Relaxed structures: amorphous Ge44Te50Se6

A learned potential made each cell by melting and quenching, and DFT then relaxed it at 0 K.

A cell of the glass, with its volume free (44 Ge, 6 Se and 50 Te atoms), relaxed in r2SCAN+rVV10:
100
Lattice="14.5232 0 0 0 14.5232 0 0 0 14.5232" pbc="T T T"
Ge 8.358 4.62 0.051
Te 7.141 7.954 0.284
Se 5.95 11.819 0.541
Te 4.087 0.553 0.767
Ge 12.737 4.74 0.776
Ge 4.364 7.688 0.841
Te 10.091 11.225 0.792
Ge 2.023 3.772 0.986
Ge 9.55 0.944 1.091
Te 12.784 12.925 1.202
Te 1.427 6.304 1.368
Te 13.343 8.81 1.845
Te 7.532 2.65 1.893
Te 10.005 6.357 1.952
Te 2.328 11.535 2.138
Te 4.99 5.545 2.371
Ge 0.717 0.645 2.528
Ge 8.314 8.408 2.738
Ge 14.121 11.234 2.907
Te 12.657 1.602 2.97
Te 8.952 13.413 2.987
Se 1.645 2.944 3.245
Ge 2.65 8.945 3.365
Ge 11.699 13.532 3.627
Te 11.51 9.732 3.75
Te 7.014 6.343 4.083
Ge 11.022 5.6 4.283
Te 13.691 5.785 4.256
Te 5.084 9.95 4.282
Te 4.478 14.208 4.412
Te 9.964 3.254 4.965
Te 0.47 13.777 4.957
Te 0.995 9.939 5.308
Ge 2.771 1.8 5.407
Ge 12.378 2.267 5.494
Te 5.193 3.197 5.547
Te 2.996 6.447 5.54
Ge 6.822 12.19 5.504
Te 8.463 0.235 5.575
Ge 5.243 7.715 5.628
Te 8.846 10.402 5.846
Ge 12.513 8.66 6.04
Ge 2.774 13.014 6.122
Ge 0.496 7.538 6.263
Ge 13.298 4.363 6.437
Te 10.251 7.111 6.365
Ge 5.911 0.783 6.517
Ge 10.698 12.445 6.525
Ge 12.735 0.289 7.013
Ge 3.415 10.612 7.023
Te 1.092 3.817 7.511
Ge 7.394 5.269 7.552
Te 12.35 10.655 7.817
Te 2.873 0.375 8.042
Ge 11.439 5.241 8.033
Te 5.834 11.851 8.041
Ge 0.353 1.331 8.093
Ge 8.9 2.121 8.09
Te 6.178 7.783 8.104
Te 5.2 3.867 8.243
Ge 7.875 10.004 8.376
Ge 0.459 8.547 8.662
Te 11.466 1.881 9.009
Te 9.741 12.726 9.119
Te 1.729 11.14 9.331
Te 12.829 6.954 9.649
Te 7.862 0.22 9.805
Te 8.771 4.411 9.759
Se 2.313 7.254 9.769
Ge 12.238 13.923 9.947
Ge 10.723 8.717 10.05
Te 0.074 1.104 10.696
Ge 2.714 9.28 10.87
Te 4.746 13.492 11.435
Ge 0.524 3.675 11.698
Te 5.174 9.434 11.72
Te 8.239 11 11.725
Ge 11.501 5.158 11.766
Te 3.133 2.767 11.872
Te 12.315 9.989 11.917
Ge 9.169 1.465 11.953
Te 6.981 3.319 11.996
Te 9.512 6.995 12.003
Te 11.515 14.145 12.544
Ge 10.535 11.732 12.758
Ge 3.085 0.298 12.924
Te 1.193 9.141 13.057
Ge 4.591 11.553 13.139
Ge 1.723 6.358 13.177
Te 0.888 13.362 13.203
Se 4.22 6.178 13.27
Se 12.985 6.441 13.428
Se 8.07 0.026 13.746
Te 10.694 3.389 13.933
Ge 11.233 8.221 13.995
Ge 2.301 11.362 14.095
Ge 6.285 1.744 14.206
Te 14.411 2.751 14.203
Ge 4.265 3.781 14.224
Ge 7.745 10.473 14.261

A cell of the glass, with its volume free (44 Ge, 6 Se and 50 Te atoms), relaxed in r2SCAN+rVV10:
100
Lattice="14.5376 0 0 0 14.5376 0 0 0 14.5376" pbc="T T T"
Te 4.192 7.596 0.244
Ge 8.256 0.67 0.29
Ge 11.74 3.508 0.344
Ge 9.709 11.975 0.322
Te 3.548 11.286 0.414
Se 5.707 2.759 0.73
Te 8.265 6.396 0.744
Ge 6.657 8.442 0.681
Ge 14.099 0.013 0.987
Te 2.081 0.97 1.075
Te 10.748 14.384 1.083
Te 1.093 4.853 1.798
Ge 2.333 9.042 1.792
Te 12.45 9.706 1.782
Te 7.505 12.479 1.983
Ge 12.053 7.194 2.223
Ge 6.944 10.039 2.579
Se 11.763 3.272 2.728
Ge 6.733 3.826 2.674
Ge 9.649 7.014 2.94
Ge 13.338 1.405 2.972
Te 4.576 13.62 3.21
Te 8.13 1.508 3.411
Ge 14.017 6.186 3.38
Ge 10.806 11.204 3.36
Te 0.612 12.313 3.554
Te 5.253 6.962 3.688
Te 8.994 9.284 4.132
Te 4.89 9.69 4.14
Te 4.489 3.177 4.369
Ge 2.275 14.151 4.374
Te 1.008 2.038 4.506
Te 0.533 8.272 4.468
Ge 5.908 0.881 4.621
Te 11.794 0.262 4.801
Te 9.216 5.35 4.913
Te 13.085 4.792 5.418
Ge 13.418 12.831 5.456
Ge 6.844 6.274 5.646
Te 11.858 10.84 5.874
Te 2.203 6.576 6.014
Te 8.46 13.141 6.164
Ge 5.691 4.244 6.447
Ge 13.752 1.715 6.565
Ge 2.598 13.699 6.78
Ge 6.52 0.292 7.047
Ge 0.107 5.722 7.379
Te 7.094 8.12 7.449
Te 3.995 11.589 7.405
Te 7.524 2.724 7.48
Te 11.365 7.777 7.608
Te 0.128 13.721 7.678
Te 11.015 3.42 7.829
Te 0.296 9.728 7.839
Te 3.845 1.118 7.917
Ge 9.509 5.855 8.036
Te 4.003 5.024 8.271
Ge 7.874 11.584 8.333
Te 0.891 3.385 8.452
Ge 4.536 7.732 8.552
Ge 2.703 9.861 9.106
Ge 13.991 7.563 9.155
Ge 9.694 1.712 9.505
Ge 13.027 2.865 9.476
Te 10.261 11.633 9.596
Te 6.929 13.885 9.551
Te 12.09 0.426 9.809
Ge 6.736 5.123 9.832
Ge 10.31 8.971 9.874
Ge 4.326 13.318 9.985
Ge 13.561 11.21 10.141
Te 1.771 7.072 10.63
Te 1.112 0.875 10.934
Te 9.171 6.038 10.854
Ge 7.259 9.245 10.944
Te 5.418 7.187 11.092
Se 1.424 11.228 11.138
Te 5.091 10.881 11.198
Ge 10.106 3.592 11.264
Te 12.705 8.835 11.261
Ge 3.64 2.298 11.367
Te 12.57 4.583 11.35
Te 6.538 3.074 11.594
Ge 1.127 4.796 11.937
Ge 0.836 13.261 12.32
Te 4.677 0.095 12.678
Te 8.644 13.294 12.667
Ge 11.427 0.241 12.867
Ge 2.879 9.419 12.885
Te 12.95 12.446 12.938
Se 3.094 3.951 13.282
Se 7.771 9.712 13.47
Ge 6.349 11.924 13.488
Te 13.549 1.999 13.711
Ge 5.596 4.622 13.678
Te 9.302 3.216 13.805
Ge 2.634 13.596 13.987
Ge 0.41 6.115 14.113
Te 12.178 6.154 14.303
Se 0.731 8.549 14.363

A cell of the glass, with its volume free (44 Ge, 6 Se and 50 Te atoms), relaxed in r2SCAN+rVV10:
100
Lattice="14.4954 0 0 0 14.4954 0 0 0 14.4954" pbc="T T T"
Te 7.311 7.092 0.128
Ge 2.563 7.913 0.074
Ge 6.499 9.681 0.445
Ge 13.365 10.325 0.567
Te 9.087 0.03 0.772
Te 12.917 5.27 0.815
Ge 11.686 14.196 0.935
Te 5.375 12.771 1.002
Te 1.095 14.359 1.064
Te 1.141 9.743 1.742
Te 8.829 10.488 1.72
Te 8.5 3.607 1.781
Se 12.235 1.735 2.065
Te 4.701 4.682 2.235
Te 12.151 11.944 2.31
Ge 4.183 0.328 2.383
Ge 6.035 7.004 2.354
Te 4.697 9.19 2.585
Ge 9.8 6.092 2.677
Se 1.652 2.936 3.207
Ge 7.851 12.488 3.194
Ge 0.411 12.573 3.15
Ge 10.075 2.051 3.426
Te 11.836 8.202 3.747
Te 6.41 0.951 4.034
Ge 6.809 3.906 3.995
Te 3.301 12.871 4.179
Ge 3.018 4.63 4.275
Te 7.708 6.808 4.32
Te 1.98 7.034 4.372
Te 10.994 4.441 4.577
Ge 13.416 6.052 4.597
Te 13.515 0.051 4.754
Te 9.966 13.178 4.821
Ge 0.953 1.788 5.179
Te 6.699 11.069 5.389
Te 0.219 10.631 5.695
Ge 2.763 0.284 5.844
Ge 9.444 10.73 5.92
Ge 4.864 1.487 6.081
Ge 11.448 8.762 6.307
Te 4.394 4.03 6.443
Ge 7.732 13.333 6.644
Te 0.101 3.696 6.671
Ge 2.66 8.063 6.744
Ge 14.23 12.988 6.785
Se 7.992 3.609 6.866
Se 9.36 7.694 7.008
Te 5.312 7.433 7.104
Te 13.177 6.843 7.191
Ge 10.342 4.343 7.289
Ge 2.576 10.669 7.325
Te 11.374 1.756 7.534
Ge 13.021 10.119 7.927
Ge 6.926 9.654 8.141
Te 1.864 13.838 8.073
Se 12.517 12.59 8.317
Te 5.665 0.552 8.366
Te 1.857 6.241 8.516
Te 8.928 11.63 8.458
Ge 7.793 2.102 8.702
Ge 13.752 2.259 8.825
Ge 9.67 0.433 9.159
Ge 9.894 6.853 9.239
Ge 4.203 6.807 9.427
Te 5.055 11.07 9.449
Te 1.267 9.954 9.586
Te 2.826 2.826 10.002
Te 7.534 7.82 10.207
Te 11.633 8.709 10.237
Te 13.173 4.47 10.413
Ge 10.342 4.219 10.501
Ge 3.617 9.134 10.455
Ge 4.658 4.638 10.633
Te 7.159 3.766 10.722
Te 13.959 0.65 11.507
Te 10.256 1.538 11.526
Te 7.148 14.019 11.712
Ge 1.55 5.244 11.931
Te 2.936 13.652 11.922
Te 7.758 9.925 12.134
Ge 10.383 9.846 12.23
Te 10.77 12.384 12.374
Ge 2.44 1.823 12.508
Ge 13.089 2.924 12.627
Te 0.624 7.712 12.641
Se 9.983 5.323 12.684
Ge 7.869 1.922 12.832
Ge 12.54 6.62 12.904
Te 14.266 11.533 12.868
Te 4.077 5.539 13.011
Te 3.948 9.728 13.012
Ge 5.1 14.179 13.293
Ge 8.51 12.289 13.835
Ge 13.635 13.941 13.816
Te 4.763 2.156 13.937
Te 0.724 3.691 14.096
Ge 10.992 3.545 14.2
Ge 2.235 11.957 14.231
Te 11.376 8.586 14.423

A cell of the glass, with its volume free (44 Ge, 6 Se and 50 Te atoms), relaxed in r2SCAN+rVV10:
100
Lattice="14.5053 0 0 0 14.5053 0 0 0 14.5053" pbc="T T T"
Ge 5.708 3.607 0.267
Ge 7.084 12.505 0.324
Te 13.208 3.646 0.542
Te 9.725 1.206 0.648
Te 0.787 12.048 0.557
Te 10.599 11.71 0.722
Ge 1.285 0.116 0.942
Te 4.479 5.877 0.863
Ge 9.543 9.21 0.875
Se 6.979 10.082 0.865
Ge 2.04 4.749 1.086
Ge 3.76 0.761 1.414
Te 11.986 7.479 1.449
Ge 3.161 11.703 1.534
Te 9.919 5.519 1.572
Ge 0.649 8.63 1.617
Te 3.388 9.115 1.68
Te 6.826 2.591 2.388
Te 13.84 0.781 2.598
Se 7.153 13.194 2.637
Te 2.612 2.799 3.014
Te 1.207 6.401 3.086
Se 7.048 7.116 3.181
Ge 7.083 10.871 3.162
Ge 13.342 12.714 3.215
Ge 4.882 6.201 3.539
Te 3.312 13.006 3.783
Ge 4.936 3.655 3.926
Ge 10.55 4.807 4.036
Ge 12.944 5.674 4.06
Te 0.171 9.571 4.216
Te 9.3 9.697 4.184
Te 10.75 2.198 4.284
Ge 3.208 8.079 4.322
Ge 0.921 12.09 4.529
Te 5.351 10.161 4.991
Se 9.915 13.649 5.074
Se 14.217 3.903 5.511
Ge 7.246 8.178 5.454
Ge 12.31 13.345 5.481
Te 6.324 14.455 5.625
Te 8.537 5.228 5.807
Te 12.315 7.607 5.8
Ge 4.798 2.117 5.918
Ge 9.551 11.557 6.107
Ge 8.095 2.42 6.162
Te 2.415 1.164 6.419
Ge 12.307 2.716 6.353
Te 2.962 5.274 6.592
Ge 1.806 8.973 7.07
Te 11.982 11.135 7.116
Ge 10.541 6.295 7.174
Te 1.243 11.777 7.202
Te 13.308 0.519 7.342
Ge 0.37 5.104 7.714
Ge 3.601 13.076 7.705
Se 6.03 2.967 7.811
Ge 5.302 5.489 7.994
Te 7.802 11.449 8.054
Ge 7.2 14.015 8.06
Te 9.375 1.024 8.252
Te 4.288 8.781 8.406
Te 11.573 4.226 8.457
Ge 2.951 2.446 8.778
Te 9.247 7.902 8.842
Te 14.477 8.345 9.068
Ge 11.527 12.973 9.211
Te 0.368 2.871 9.438
Ge 3.896 11.144 9.561
Te 8.473 5.494 10.088
Ge 5.919 14.032 10.213
Te 3.31 14.475 10.16
Te 14.018 12.745 10.295
Te 4.255 4.88 10.464
Ge 9.068 2.338 10.636
Ge 3.197 7.78 10.796
Ge 0.116 10.256 10.827
Te 6.161 11.514 10.929
Te 10.17 11.416 11.052
Ge 11.231 8.753 11.226
Ge 0.67 5.123 11.328
Te 11.582 1.414 11.5
Te 12.44 5.626 11.601
Ge 6.334 6.013 11.583
Te 2.534 10.472 11.811
Te 7.147 0.94 11.992
Te 5.386 8.3 12.344
Ge 12.002 12.093 12.904
Te 0.558 0.806 12.972
Te 9.318 8.106 12.98
Te 13.234 9.692 13.032
Te 7.638 4.539 13.34
Ge 0.945 3.442 13.446
Ge 9.081 13.538 13.445
Te 3.849 2.23 13.547
Ge 10.833 3.213 13.531
Te 1.197 6.991 13.633
Ge 12.33 0.142 13.857
Ge 13.26 6.113 14.032
Te 4.531 12.742 14.081

A cell of the glass, with its volume free (44 Ge, 6 Se and 50 Te atoms), relaxed in r2SCAN+rVV10:
100
Lattice="14.5248 0 0 0 14.5248 0 0 0 14.5248" pbc="T T T"
Te 5.282 5.803 0.224
Ge 0.669 13.569 0.178
Ge 3.635 3.629 0.366
Se 3.532 9.33 0.539
Te 11.897 12.951 0.67
Te 0.291 1.761 0.875
Se 9.929 9.577 1.381
Ge 3.974 1.216 1.456
Te 1.559 4.954 1.534
Ge 11.978 6.169 1.5
Ge 4.718 12.283 1.567
Ge 9.359 13.258 1.576
Ge 12.096 1.089 1.906
Ge 7.495 6.002 1.926
Te 0.816 11.572 1.914
Ge 3.787 7.309 2.118
Te 6.197 0.061 2.173
Ge 12.67 10.84 2.174
Ge 8.093 11.018 2.223
Te 8.086 3.333 2.298
Te 5.926 8.974 2.857
Te 12.332 3.886 3.04
Te 14.132 7.445 3.073
Ge 0.797 1.833 3.49
Te 9.94 0.229 3.691
Te 2.848 0.259 3.715
Te 9.787 6.935 3.855
Ge 1.964 4.01 3.974
Ge 9.929 4.29 3.955
Te 4.427 3.133 4.248
Ge 0.206 13.065 4.537
Se 13.61 0.765 4.695
Ge 7.803 1.812 4.677
Te 2.557 9.494 4.712
Te 12.117 12.001 4.68
Ge 12.24 7.533 4.824
Te 5.634 12.322 5.116
Te 5.64 5.665 5.269
Te 8.804 10.214 5.288
Ge 6.706 8.432 5.403
Ge 12.77 9.754 5.823
Se 9.395 3.269 5.998
Te 1.315 5.745 5.991
Ge 4.794 9.958 6.116
Ge 8.121 12.697 6.145
Ge 0.662 9.878 6.509
Ge 4.229 14.03 6.671
Te 12.249 5.956 6.903
Ge 3.727 5.026 6.999
Te 6.223 1.248 7.306
Te 0.877 12.394 7.34
Te 13.268 2.214 7.859
Ge 0.74 3.847 7.978
Te 3.077 2.561 8.14
Te 8.224 7.43 8.127
Te 11.551 9.935 8.111
Te 11.385 13.815 8.386
Ge 6.791 5.147 8.505
Ge 12.93 7.799 8.648
Te 0.958 8.397 8.633
Te 4.006 10.15 8.594
Ge 4.894 12.618 8.623
Te 7.567 12.19 8.83
Ge 13.563 12.65 9.241
Te 4.305 6.218 9.272
Ge 7.238 0.263 9.577
Te 9.236 2.059 9.6
Se 0.245 4.844 10.106
Ge 12.951 3.229 10.332
Ge 4.466 3.592 10.432
Te 10.896 4.943 10.362
Te 4.068 14.213 10.527
Te 0.458 14.497 10.554
Ge 7.985 7.591 10.671
Ge 11.007 0.375 10.765
Ge 12.182 7.147 10.902
Te 13.25 10.952 11.215
Te 7.007 5.18 11.345
Te 6.028 9.104 11.415
Te 10.196 8.825 11.644
Ge 6.477 13.909 11.823
Se 2.598 11.214 12.027
Ge 8.914 3.364 12.092
Te 1.94 7.065 12.085
Te 9.573 13.182 12.11
Ge 12.928 1.393 12.178
Ge 0.551 12.507 12.343
Te 2.621 3.254 12.447
Ge 13.919 7.092 12.7
Te 6.837 1.687 13.233
Ge 1.91 9.322 13.335
Te 13.356 4.932 13.929
Ge 9.021 0.32 14.116
Ge 8.833 8.432 14.104
Ge 6.254 8.789 14.071
Te 13.879 9.352 14.088
Te 10.865 2.203 14.168
Te 3.35 13.873 14.189
Te 6.702 11.45 14.317
Te 9.333 5.859 14.4

A cell of the glass, with its volume free (44 Ge, 6 Se and 50 Te atoms), relaxed in r2SCAN+rVV10:
100
Lattice="14.4621 0 0 0 14.4621 0 0 0 14.4621" pbc="T T T"
Ge 12.31 5.298 0.101
Te 1.639 5.557 0.205
Te 3.08 12.301 0.184
Ge 6.735 11.402 0.299
Te 5.156 1.047 0.39
Te 8.354 9.334 0.392
Te 7.468 4.979 0.515
Ge 9.26 3.105 0.643
Ge 1.607 10.126 0.849
Ge 14.025 6.906 1.126
Te 3.588 8.773 1.849
Te 1.382 1.856 1.946
Te 11.442 3.64 1.951
Se 8.386 1.306 2.054
Te 11.019 7.967 2.129
Ge 13.819 10.531 2.251
Ge 3.386 14.431 2.289
Ge 6.147 2.841 2.381
Te 10.77 12.323 2.385
Ge 14.124 14.35 2.351
Te 6.719 12.861 2.502
Te 3.954 4.927 3.019
Se 14.039 5.369 3.146
Ge 11.755 0.218 3.345
Te 6.813 7.628 3.418
Te 0.881 12.383 3.546
Ge 2.182 7.224 3.73
Ge 12.693 7.12 4.021
Te 4.888 11.387 3.993
Se 4.842 1.366 4.086
Ge 9.372 7.803 4.2
Ge 9.573 1.828 4.259
Ge 2.772 2.794 4.401
Te 14.223 9.159 4.643
Te 7.818 4.075 4.838
Ge 5.473 5.894 5.136
Te 10.725 5.744 5.28
Te 9.5 10.194 5.264
Ge 6.428 9.491 5.448
Se 12.87 3.228 5.704
Te 3.8 8.362 5.725
Ge 5.144 13.461 5.833
Te 12.287 13.75 5.827
Te 7.986 0.138 5.861
Te 2.286 14.068 6.213
Te 1.574 5.366 6.349
Ge 7.04 2.468 6.752
Ge 11.42 1.674 6.953
Te 4.478 3.167 7.145
Ge 13.699 7.017 7.124
Te 1.732 10.904 7.301
Ge 0.111 3.259 7.5
Te 7.622 7.308 7.499
Ge 14.391 12.957 7.638
Ge 9.999 12.224 7.793
Ge 9.921 6.106 7.926
Ge 9.162 9.586 7.898
Ge 3.056 6.968 8.04
Te 5.85 11.757 7.972
Ge 3.741 0.724 8.123
Te 11.324 8.173 8.696
Te 0.872 8.56 8.75
Te 12.346 11.291 8.774
Ge 10.835 3.891 8.875
Ge 6.169 14.324 8.894
Te 13.306 5.13 9.101
Se 12.603 1.32 9.24
Te 7.821 2.878 9.246
Ge 3.427 11.638 9.453
Te 2.014 1.826 9.837
Ge 5.484 4.12 9.82
Te 4.59 9.127 9.937
Ge 14.389 14.281 9.86
Te 9.371 13.645 10.066
Te 2.378 5.531 10.652
Ge 11.97 13.035 10.918
Ge 4.387 2.162 11.097
Te 7.735 7.161 11.089
Te 0.923 11.37 11.429
Te 5.29 14.202 11.414
Ge 10.868 4.169 11.49
Ge 8.617 11.45 11.573
Ge 3.239 7.803 11.83
Ge 6.543 5.028 12.312
Te 13.646 8.025 12.337
Ge 0.445 5.738 12.399
Te 9.33 2.166 12.625
Te 13.327 3.588 12.585
Te 5.143 10.642 12.629
Te 11.184 10.931 12.583
Ge 1.644 13.633 12.785
Ge 1.443 9.259 12.937
Te 10.464 6.283 12.987
Ge 6.718 8.513 13.017
Te 11.748 0.499 13.532
Te 3.729 2.981 13.478
Se 8.138 13.125 13.534
Te 4.857 6.709 13.708
Ge 10.446 12.8 14.315
Te 13.905 13.175 14.42
